Relaxed structures from a DFT study of interstitial Si near the interface of SiO2 on Si3N4

They can include metastable forms and reference structures, such as a clean host or a free molecule. Learned potentials proposed many of the starting structures, and made any amorphous part.

A periodic cell (H11N81O75Si98), relaxed in r2SCAN:
265
Lattice="11.3 0 0 0 11.3 0 0.0291 0.0511 25.4063" pbc="T T T"
O 6.254 10.118 0.137
Si 6.828 8.598 0.197
O 8.969 5.835 0.303
N 1.77 6.435 0.306
Si 3.179 9.706 0.309
N 10.687 7.821 0.397
O 10.453 10.533 0.367
Si 9.591 2.171 0.713
O 4.978 5.865 0.734
N 4.143 8.319 0.772
O 11.042 2.872 0.942
N 1.639 9.248 0.885
Si 6.092 4.718 1.025
Si 1.119 1.953 1.063
N 3.737 11.104 1.127
N 8.254 3.015 1.291
Si 3.444 3.77 1.311
Si 9.974 6.548 1.343
Si 5.471 10.863 1.308
N 6.24 0.976 1.668
O 2.522 2.484 1.672
N 5.055 3.444 1.702
N 6.574 7.915 1.766
N 9.239 0.809 1.904
N 11.179 5.447 1.943
Si 1.498 6.079 1.918
Si 10.597 11.062 1.928
Si 7.744 1.536 2.124
N 0.649 0.828 2.245
N 2.686 4.915 2.317
Si 4.978 8.352 2.334
N 7.072 5.207 2.364
Si 1.294 9.159 2.595
Si 5.49 2.115 2.752
Si 8.001 3.838 2.795
N 9.083 7.019 2.801
N 5.165 9.979 2.811
Si 7.326 6.849 2.857
H 10.263 8.976 2.943
N 10.965 9.711 2.913
Si 3.727 10.963 2.933
N 1.46 7.492 3.01
Si 10.957 4.556 3.397
H 3.538 6.819 3.361
N 7.047 2.511 3.453
N 4.311 7.41 3.613
N 2.352 10.131 3.595
N 4.286 1.216 3.67
N 0.849 3.372 3.729
N 9.485 3.77 3.691
Si 2.347 4.196 3.834
Si 0.692 1.637 3.869
H 9.679 1.399 4.07
Si 9.581 6.65 4.426
N 6.702 7.233 4.466
N 10.515 1.138 4.567
N 11.118 6 4.564
Si 1.322 6.903 4.649
N 2.349 5.615 4.725
N 1.947 1.109 4.955
N 3.396 3.493 4.98
Si 3.52 1.841 5.144
N 8.405 5.448 5.075
Si 5.136 7.12 5.087
Si 1.913 10.688 5.217
H 7.433 2.378 5.443
Si 9.065 3.938 5.411
N 9.06 7.788 5.564
Si 7.674 6.748 5.786
Si 10.424 0.216 5.969
Si 3.256 4.95 5.955
N 4.821 5.605 6.007
N 0.444 10.329 6.004
N 8.155 2.681 6.101
H 10.997 4.909 6.113
N 1.895 7.744 6.069
N 3.137 10.22 6.338
N 9.045 10.613 6.409
N 10.316 4.26 6.499
N 4.99 8.23 6.453
H 5.646 10.762 6.454
N 4.241 1.604 6.717
Si 3.336 8.56 6.763
Si 9 8.92 6.752
Si 4.376 11.203 7.033
N 6.961 6.576 7.316
N 10.789 0.921 7.435
N 2.226 5.198 7.362
Si 5.777 5.28 7.425
N 7.451 9.244 7.535
Si 1.782 6.862 7.595
Si 7.62 2.607 7.736
N 6.126 3.584 7.716
Si 0.57 10.766 7.711
Si 6.213 8.146 7.76
Si 8.069 10.847 7.84
Si 4.687 2.637 8.142
N 10 8.341 8.051
N 7.094 0.956 8.159
Si 10.331 4.13 8.152
N 1.777 0.53 8.312
N 3.1 7.695 8.275
Si 0.491 1.652 8.545
N 0.524 3.329 8.471
N 9.029 3.115 8.705
Si 1.95 4.196 8.721
Si 11.015 7.16 8.682
N 4.378 10.996 8.738
N 4.877 5.604 8.826
N 3.27 3.204 8.942
N 10.502 5.606 9.148
Si 10.448 9.626 9.146
Si 5.791 0.504 9.326
N 9.048 10.595 9.31
Si 4.247 7.074 9.418
N 5.569 8.21 9.404
Si 2.776 11.151 9.543
H 5.274 5.085 9.603
N 5.138 1.981 9.768
N 2.213 9.671 9.934
N 11.071 1.366 10.087
Si 9.658 2.477 10.21
N 1.647 4.96 10.259
N 6.576 10.725 10.33
N 11.036 8.485 10.447
Si 3.598 2.416 10.492
Si 8.218 11.205 10.648
Si 11.238 5.119 10.68
N 2.48 1.132 10.836
Si 5.908 9.195 10.788
N 8.479 1.589 11.016
N 3.881 6.535 11.023
H 8.819 7.072 10.967
N 10.241 3.826 11.122
Si 1.342 9.186 11.205
Si 0.703 0.857 11.41
Si 2.925 5.109 11.405
Si 10.009 7.553 11.67
N 3.7 3.591 11.764
O 7.095 8.767 11.863
N 4.554 9.184 11.91
N 11.131 6.275 11.966
H 10.41 3.547 12.08
N 0.846 10.561 12.175
N 8.749 10.768 12.243
Si 3.8 7.682 12.296
N 2.045 8.032 12.348
Si 9.097 1.13 12.573
N 10.792 1.544 12.675
O 2.23 5.465 12.84
O 5.687 4.772 12.931
Si 1.162 6.68 12.976
Si 7.441 9.958 12.96
N 6.101 11.095 13.033
N 9.677 8.289 13.188
Si 4.58 3.604 13.282
H 10.191 9.152 13.341
Si 4.627 10.251 13.294
O 3.22 11.041 13.442
O 5.435 2.28 13.606
O 8.065 1.636 13.734
N 4.693 7.077 13.742
Si 1.657 10.646 13.699
O 7.542 6.798 13.815
Si 6.086 6.02 13.88
Si 6.514 1.163 13.977
Si 0.179 1.845 14.176
O 1.266 3.038 14.166
Si 8.506 7.991 14.432
O 0.96 0.496 14.582
O 0.848 6.889 14.557
N 7.609 9.458 14.61
O 3.653 3.789 14.651
O 1.495 9.391 14.67
N 4.87 9.569 14.89
O 10.343 2.208 15.243
Si 4.54 7.938 15.237
O 6.29 5.224 15.291
Si 2.295 3.283 15.414
O 6.4 0.538 15.486
Si 1.546 8.021 15.492
Si 6.318 10.191 15.613
O 3.076 7.645 15.839
O 9.235 7.751 15.855
O 2.464 1.848 16.217
O 5.652 7.426 16.329
O 1.545 4.329 16.454
Si 6.382 6.01 16.694
Si 10.291 1.983 16.834
O 10.53 5.754 16.805
O 0.838 8.229 16.919
O 8.788 1.536 17.144
Si 9.368 6.813 17.171
O 6.212 9.946 17.225
O 0.13 0.933 17.262
O 7.873 6.176 17.306
Si 1.739 0.874 17.353
Si 0.241 4.648 17.411
O 2.018 10.554 17.483
O 10.625 3.34 17.615
O 5.539 5.129 17.714
Si 1.246 9.255 18.121
O 4.717 2.787 18.345
Si 8.002 1.772 18.527
O 7.316 3.241 18.576
O 9.736 7.537 18.589
Si 5.863 10.755 18.592
O 4.408 0.152 18.724
O 6.858 0.693 18.695
O 2.297 1.571 18.71
Si 5.838 3.903 18.706
O 11.13 9.737 18.755
O 0.634 5.125 18.892
Si 3.864 1.635 19.106
O 2.101 8.394 19.223
Si 10.008 8.848 19.522
O 9.084 1.458 19.679
O 8.574 9.552 19.744
O 6.045 9.815 19.907
O 5.741 4.596 20.156
O 3.817 6.518 20.191
Si 0.753 4.951 20.495
Si 2.506 7.444 20.494
O 3.949 2.087 20.655
O 1.849 3.779 20.707
Si 7.381 9.809 20.829
O 1.317 6.416 20.961
O 10.606 8.714 21.041
Si 4.826 5.573 21.061
Si 8.976 0.954 21.213
O 10.662 4.504 21.263
Si 3.137 3.2 21.499
O 7.673 11.292 21.469
O 10.249 11.335 21.586
O 2.902 8.422 21.737
O 5.769 6.516 21.944
O 8.947 2.373 21.996
O 3.996 4.5 21.959
O 7.28 8.674 21.983
Si 10.843 9.932 22.12
O 1.123 10.239 22.337
Si 10.04 3.502 22.423
O 2.65 2.407 22.798
Si 6.793 7.37 22.84
O 11.269 2.614 22.968
Si 2.187 9.191 22.958
O 8.057 6.429 23.237
O 10.133 9.461 23.491
Si 1.386 2.873 23.663
O 9.318 4.272 23.654
O 1.419 4.559 23.72
O 1.262 8.142 23.787
O 3.645 6.491 23.964
O 3.196 9.834 24.065
N 6.073 7.761 24.346
Si 8.296 5.292 24.381
Si 2.508 5.453 24.547
H 9.499 1.706 24.757
O 1.47 1.825 24.903
O 6.889 4.676 24.962
Si 4.672 7.121 25.091
Si 9.928 9.232 25.073
O 3.313 4.185 25.17
O 8.401 8.851 25.299
Si 1.05 7.966 25.375

A periodic cell (H11N81O75Si98, charge -2), relaxed in r2SCAN:
265
Lattice="11.3 0 0 0 11.3 0 0.0291 0.0511 25.4063" pbc="T T T"
O 6.252 10.093 0.129
Si 6.826 8.574 0.205
O 8.948 5.841 0.292
N 1.782 6.427 0.314
Si 3.175 9.68 0.327
N 10.68 7.793 0.392
O 10.458 10.506 0.371
Si 9.585 2.117 0.696
O 4.973 5.841 0.717
N 4.15 8.303 0.781
O 11.032 2.826 0.913
N 1.636 9.224 0.896
Si 6.078 4.69 1.014
Si 1.113 1.916 1.062
N 3.731 11.081 1.127
N 8.247 2.972 1.246
Si 3.429 3.743 1.309
Si 5.463 10.842 1.299
Si 9.968 6.519 1.353
N 6.228 0.961 1.632
O 2.528 2.438 1.641
N 5.044 3.418 1.679
N 6.582 7.884 1.766
N 9.227 0.768 1.887
N 11.18 5.406 1.89
Si 1.497 6.052 1.929
Si 10.595 11.032 1.944
Si 7.733 1.503 2.102
N 0.645 0.795 2.241
N 2.669 4.874 2.309
N 7.076 5.169 2.331
Si 4.999 8.334 2.352
Si 1.3 9.128 2.617
Si 5.481 2.09 2.735
Si 8.002 3.8 2.751
N 9.085 6.968 2.809
N 5.182 9.97 2.798
Si 7.336 6.803 2.857
N 10.967 9.675 2.911
Si 3.733 10.941 2.946
N 1.477 7.459 3.022
H 10.259 8.952 3.001
N 7.041 2.486 3.415
Si 10.945 4.534 3.366
H 3.346 7.185 3.449
N 9.462 3.748 3.647
N 4.316 7.401 3.613
N 2.363 10.105 3.598
N 4.293 1.193 3.664
N 0.84 3.337 3.69
Si 2.337 4.168 3.841
Si 0.691 1.612 3.882
H 9.674 1.42 4.152
N 6.682 7.126 4.439
N 11.119 5.95 4.478
Si 9.601 6.638 4.475
N 10.525 1.082 4.571
N 2.334 5.576 4.729
Si 1.304 6.861 4.697
N 1.958 1.083 4.947
N 3.409 3.472 4.96
Si 5.125 7.082 5.092
Si 3.526 1.826 5.154
N 8.477 5.435 5.155
Si 1.926 10.661 5.244
H 7.345 2.383 5.444
Si 9.07 3.874 5.382
N 8.977 7.866 5.472
Si 7.676 6.737 5.784
Si 10.443 0.177 5.997
Si 3.258 4.934 5.967
N 4.831 5.578 6.008
N 1.984 7.747 6.013
N 0.459 10.293 6.012
N 8.106 2.652 6.065
H 11.035 4.718 6.055
N 3.177 10.219 6.33
N 10.42 3.965 6.364
N 5.021 8.222 6.43
N 9.03 10.621 6.395
H 5.664 10.769 6.478
N 4.252 1.605 6.722
Si 3.365 8.544 6.747
Si 8.979 8.925 6.75
Si 4.392 11.204 7.054
N 6.961 6.584 7.313
N 2.3 5.201 7.372
Si 5.783 5.285 7.442
N 10.806 0.847 7.473
N 7.43 9.268 7.533
Si 1.727 6.884 7.595
Si 7.634 2.585 7.725
N 6.146 3.587 7.728
Si 10.788 6.774 7.73
Si 6.218 8.154 7.764
Si 0.566 10.668 7.76
Si 8.098 10.842 7.858
Si 10.387 4.032 8.049
N 9.964 8.294 8.018
N 7.105 0.948 8.17
Si 4.71 2.646 8.156
N 1.791 0.448 8.334
N 3.118 7.714 8.251
N 0.595 3.259 8.403
Si 0.533 1.597 8.547
N 9.064 3.046 8.644
Si 1.965 4.197 8.695
N 4.901 5.629 8.849
N 4.401 11.011 8.759
N 3.301 3.216 8.949
N 10.515 5.513 8.966
Si 10.466 9.46 9.181
Si 5.818 0.513 9.344
N 9.084 10.552 9.303
Si 4.229 7.102 9.409
N 5.571 8.226 9.418
H 5.308 5.127 9.632
Si 2.803 11.135 9.581
N 5.168 1.994 9.787
N 11.107 1.391 10.106
N 2.296 9.671 10.062
Si 9.686 2.5 10.181
N 1.633 4.959 10.226
N 6.604 10.737 10.357
Si 3.619 2.441 10.489
Si 11.199 5.213 10.535
Si 8.274 11.193 10.633
N 10.978 8.803 10.706
N 2.509 1.167 10.842
Si 5.915 9.213 10.798
H 8.852 7.228 10.899
N 8.511 1.595 10.992
N 3.845 6.573 11.024
N 10.237 3.888 11.051
Si 1.295 9.28 11.273
Si 0.743 0.919 11.429
Si 2.884 5.138 11.379
Si 10.033 7.682 11.64
N 3.694 3.629 11.764
N 11.117 6.346 11.877
O 7.09 8.786 11.898
N 4.563 9.211 11.943
H 10.445 3.632 12.007
Si 3.757 7.724 12.291
N 0.91 10.687 12.257
N 8.759 10.801 12.265
N 2.025 8.092 12.404
Si 9.099 1.171 12.558
N 10.783 1.613 12.695
O 2.189 5.494 12.82
O 5.693 4.796 12.94
Si 1.122 6.716 12.93
Si 7.451 9.991 12.965
N 6.104 11.12 13.059
N 9.669 8.29 13.233
Si 4.569 3.636 13.269
Si 4.632 10.278 13.311
H 10.145 9.178 13.372
O 3.257 11.109 13.536
O 5.422 2.313 13.623
O 8.057 1.682 13.724
N 4.674 7.096 13.753
Si 1.682 10.733 13.76
Si 6.063 6.049 13.886
O 7.52 6.82 13.863
Si 6.512 1.199 13.978
Si 0.162 1.897 14.189
O 1.254 3.088 14.193
Si 8.497 8.016 14.447
O 0.814 6.921 14.534
N 7.614 9.493 14.627
O 0.959 0.57 14.655
O 3.649 3.826 14.659
O 1.485 9.463 14.72
N 4.875 9.586 14.914
Si 4.524 7.958 15.239
O 10.337 2.269 15.274
O 6.259 5.243 15.304
Si 2.295 3.324 15.42
O 6.404 0.575 15.498
Si 1.524 8.049 15.458
Si 6.325 10.222 15.606
O 3.052 7.672 15.832
O 9.194 7.782 15.899
O 2.472 1.899 16.252
O 5.612 7.439 16.365
O 1.539 4.362 16.477
Si 6.353 6.027 16.701
O 10.497 5.761 16.818
Si 10.289 2.014 16.853
O 0.827 8.234 16.909
O 8.788 1.555 17.166
Si 9.336 6.822 17.184
O 6.234 9.974 17.23
O 0.123 0.961 17.291
O 7.842 6.18 17.333
Si 1.733 0.896 17.35
Si 0.228 4.673 17.419
O 2.004 10.572 17.488
O 10.624 3.36 17.658
O 5.523 5.133 17.728
Si 1.234 9.26 18.102
O 4.72 2.785 18.353
Si 8.001 1.783 18.545
O 7.316 3.253 18.601
O 9.718 7.53 18.614
Si 5.87 10.764 18.593
O 4.41 0.153 18.734
O 6.853 0.712 18.728
O 2.295 1.566 18.725
Si 5.833 3.909 18.713
O 11.119 9.736 18.75
O 0.622 5.162 18.901
Si 3.861 1.636 19.109
O 2.084 8.4 19.221
Si 10.005 8.848 19.526
O 9.084 1.459 19.695
O 8.576 9.563 19.757
O 6.047 9.821 19.911
O 5.728 4.599 20.165
O 3.799 6.522 20.185
Si 0.743 4.962 20.498
Si 2.491 7.454 20.491
O 3.946 2.096 20.658
O 1.84 3.787 20.698
Si 7.38 9.809 20.838
O 1.308 6.423 20.975
O 10.608 8.716 21.043
Si 4.809 5.581 21.06
Si 8.976 0.951 21.226
O 10.654 4.505 21.264
Si 3.123 3.207 21.497
O 7.672 11.29 21.485
O 10.248 11.331 21.597
O 2.892 8.426 21.737
O 5.752 6.531 21.931
O 8.945 2.371 22.005
O 3.98 4.508 21.957
O 7.276 8.67 21.985
Si 10.841 9.925 22.134
Si 10.04 3.501 22.43
O 1.12 10.233 22.352
O 2.641 2.408 22.791
Si 6.783 7.363 22.845
O 11.272 2.611 22.958
Si 2.18 9.177 22.974
O 8.041 6.406 23.218
O 10.125 9.448 23.494
Si 1.383 2.867 23.674
O 9.318 4.271 23.654
O 1.412 4.553 23.721
O 1.253 8.127 23.793
O 3.64 6.479 23.961
O 3.194 9.813 24.074
N 6.068 7.744 24.347
Si 8.283 5.282 24.382
Si 2.505 5.444 24.558
H 9.501 1.652 24.737
O 1.464 1.799 24.89
O 6.876 4.655 24.94
Si 4.665 7.108 25.098
Si 9.927 9.208 25.083
O 3.303 4.164 25.162
O 8.395 8.833 25.28
Si 1.046 7.946 25.389

A periodic cell (H11N81O75Si98, charge -1, net moment 1 μB), relaxed in r2SCAN:
265
Lattice="11.3 0 0 0 11.3 0 0.0291 0.0511 25.4063" pbc="T T T"
O 6.256 10.096 0.137
Si 6.833 8.578 0.202
O 8.955 5.842 0.304
N 1.773 6.42 0.287
Si 3.183 9.687 0.312
N 10.688 7.804 0.393
O 10.458 10.518 0.369
Si 9.591 2.139 0.704
O 4.976 5.847 0.727
N 4.148 8.3 0.774
O 11.041 2.843 0.926
N 1.641 9.234 0.879
Si 6.089 4.701 1.023
Si 1.119 1.927 1.059
N 3.74 11.082 1.129
N 8.252 2.988 1.265
Si 3.445 3.743 1.289
Si 9.975 6.533 1.35
Si 5.471 10.839 1.309
O 2.532 2.451 1.648
N 6.239 0.956 1.655
N 5.055 3.422 1.686
N 6.584 7.892 1.768
N 9.238 0.786 1.9
N 11.18 5.422 1.917
Si 1.499 6.054 1.898
Si 10.6 11.042 1.936
Si 7.742 1.514 2.114
N 0.649 0.807 2.244
N 2.679 4.883 2.286
Si 4.988 8.329 2.339
N 7.076 5.186 2.356
Si 1.303 9.138 2.594
Si 5.487 2.093 2.743
Si 8.004 3.814 2.768
N 9.093 6.99 2.814
N 5.173 9.957 2.808
Si 7.339 6.826 2.865
N 10.972 9.685 2.908
Si 3.731 10.938 2.941
N 1.475 7.467 2.98
H 10.268 8.954 2.959
N 7.046 2.495 3.431
Si 10.958 4.543 3.383
H 3.535 6.822 3.375
N 4.334 7.384 3.612
N 2.355 10.11 3.596
N 4.294 1.189 3.665
N 0.849 3.349 3.705
N 9.476 3.761 3.663
Si 2.353 4.165 3.811
Si 0.693 1.617 3.878
H 9.677 1.372 4.113
N 11.14 5.977 4.532
Si 9.605 6.639 4.455
N 6.719 7.191 4.468
N 10.526 1.103 4.582
Si 1.35 6.877 4.623
N 2.372 5.585 4.691
N 3.42 3.468 4.939
N 1.954 1.09 4.952
Si 3.529 1.82 5.145
N 8.463 5.438 5.136
Si 5.152 7.096 5.095
Si 1.918 10.667 5.235
H 7.373 2.383 5.444
Si 9.071 3.889 5.387
N 9.055 7.81 5.552
Si 7.693 6.739 5.803
Si 3.284 4.923 5.927
Si 10.443 0.186 5.998
N 4.848 5.579 5.994
N 1.965 7.737 5.991
N 0.456 10.296 6.021
N 8.122 2.663 6.079
H 11.091 4.702 6.057
N 3.165 10.217 6.329
N 10.395 4.049 6.406
N 9.038 10.614 6.406
N 5.004 8.212 6.452
H 5.655 10.762 6.474
N 4.25 1.605 6.719
Si 3.348 8.551 6.742
Si 8.992 8.927 6.769
Si 4.384 11.204 7.052
N 2.278 5.168 7.322
N 6.966 6.58 7.327
Si 5.782 5.284 7.441
N 10.803 0.863 7.473
Si 1.765 6.834 7.513
N 7.44 9.254 7.541
Si 7.629 2.587 7.731
N 6.142 3.59 7.731
Si 6.214 8.15 7.775
Si 0.566 10.689 7.76
Si 10.834 6.838 7.929
Si 8.091 10.844 7.863
Si 10.376 4.017 8.078
N 9.976 8.306 8.063
N 7.099 0.948 8.165
Si 4.707 2.641 8.154
N 3.061 7.698 8.245
N 1.791 0.463 8.331
N 0.585 3.266 8.419
Si 0.529 1.601 8.559
N 9.057 3.05 8.664
Si 1.968 4.19 8.691
N 4.871 5.636 8.828
N 4.393 11.008 8.755
N 3.3 3.218 8.945
N 10.5 5.52 8.99
Si 10.47 9.51 9.217
Si 5.81 0.51 9.342
N 9.075 10.564 9.309
Si 4.205 7.105 9.409
N 5.543 8.232 9.412
H 5.267 5.132 9.616
Si 2.797 11.139 9.582
N 5.162 1.992 9.781
N 2.274 9.671 10.04
N 11.102 1.383 10.111
Si 9.681 2.488 10.2
N 1.633 4.982 10.207
N 6.596 10.732 10.347
Si 3.618 2.44 10.492
Si 11.205 5.205 10.569
Si 8.258 11.194 10.646
N 10.983 8.797 10.709
N 2.504 1.168 10.838
Si 5.902 9.213 10.804
H 8.853 7.232 10.903
N 8.502 1.593 11.005
N 3.841 6.574 11.02
N 10.243 3.881 11.059
Si 1.304 9.28 11.28
Si 0.736 0.917 11.443
Si 2.885 5.139 11.379
Si 10.027 7.686 11.656
N 3.688 3.63 11.758
N 11.114 6.348 11.884
O 7.083 8.784 11.891
N 4.551 9.214 11.94
H 10.434 3.631 12.022
Si 3.762 7.721 12.299
N 0.916 10.683 12.258
N 8.752 10.794 12.267
N 2.027 8.085 12.396
Si 9.095 1.161 12.573
N 10.78 1.607 12.698
O 2.179 5.487 12.812
O 5.684 4.795 12.935
Si 1.123 6.718 12.94
Si 7.443 9.982 12.973
N 6.102 11.117 13.052
N 9.663 8.29 13.242
Si 4.566 3.634 13.273
Si 4.628 10.279 13.317
H 10.157 9.164 13.4
O 3.256 11.117 13.532
O 5.418 2.308 13.61
O 8.052 1.674 13.731
N 4.671 7.093 13.749
Si 1.685 10.733 13.769
Si 6.062 6.043 13.888
O 7.516 6.818 13.856
Si 6.504 1.193 13.98
Si 0.159 1.894 14.198
O 1.254 3.08 14.189
O 0.815 6.923 14.536
Si 8.489 8.009 14.457
N 7.603 9.486 14.63
O 0.948 0.561 14.656
O 3.643 3.823 14.654
O 1.499 9.453 14.713
N 4.869 9.582 14.912
Si 4.523 7.953 15.241
O 10.33 2.267 15.275
O 6.257 5.237 15.302
Si 2.291 3.318 15.424
O 6.391 0.569 15.496
Si 1.527 8.046 15.469
Si 6.316 10.217 15.616
O 3.053 7.659 15.835
O 9.193 7.778 15.901
O 2.468 1.892 16.248
O 5.62 7.436 16.354
O 1.534 4.359 16.474
Si 6.354 6.021 16.702
O 10.501 5.764 16.82
Si 10.284 2.012 16.858
O 0.824 8.237 16.91
O 8.783 1.55 17.166
Si 9.336 6.819 17.191
O 6.223 9.968 17.235
O 0.121 0.962 17.289
O 7.843 6.175 17.33
Si 1.73 0.896 17.356
Si 0.227 4.671 17.424
O 2.002 10.571 17.487
O 10.618 3.36 17.657
O 5.518 5.133 17.727
Si 1.234 9.262 18.107
O 4.716 2.783 18.347
Si 7.996 1.783 18.545
O 7.311 3.252 18.593
O 9.716 7.532 18.616
Si 5.864 10.763 18.601
O 4.405 0.151 18.736
O 6.849 0.708 18.726
O 2.293 1.569 18.726
Si 5.828 3.907 18.711
O 11.118 9.738 18.752
O 0.624 5.158 18.904
Si 3.86 1.635 19.109
O 2.086 8.398 19.219
Si 10.003 8.851 19.527
O 9.078 1.465 19.697
O 8.575 9.566 19.758
O 6.045 9.82 19.917
O 5.725 4.594 20.164
O 3.806 6.523 20.189
Si 0.746 4.962 20.502
Si 2.496 7.453 20.489
O 3.951 2.097 20.656
O 1.841 3.785 20.704
Si 7.379 9.812 20.84
O 1.314 6.423 20.977
O 10.61 8.722 21.044
Si 4.813 5.578 21.062
Si 8.971 0.956 21.228
O 10.658 4.507 21.272
Si 3.128 3.205 21.496
O 7.67 11.292 21.488
O 10.246 11.339 21.599
O 2.899 8.433 21.73
O 5.762 6.521 21.937
O 8.94 2.376 22.01
O 3.981 4.507 21.963
O 7.28 8.671 21.988
Si 10.844 9.935 22.128
O 1.123 10.245 22.348
Si 10.04 3.501 22.431
O 2.644 2.398 22.789
Si 6.791 7.363 22.841
O 11.267 2.604 22.962
Si 2.187 9.19 22.96
O 8.053 6.412 23.227
O 10.132 9.456 23.494
Si 1.384 2.859 23.663
O 9.327 4.271 23.666
O 1.417 4.545 23.713
O 1.26 8.137 23.78
O 3.651 6.479 23.956
O 3.203 9.82 24.065
N 6.077 7.744 24.348
Si 8.293 5.287 24.385
Si 2.513 5.438 24.535
H 9.503 1.67 24.748
O 1.467 1.802 24.893
O 6.887 4.665 24.955
O 3.32 4.164 25.146
Si 4.673 7.106 25.09
Si 9.932 9.218 25.077
O 8.403 8.838 25.292
Si 1.052 7.952 25.37
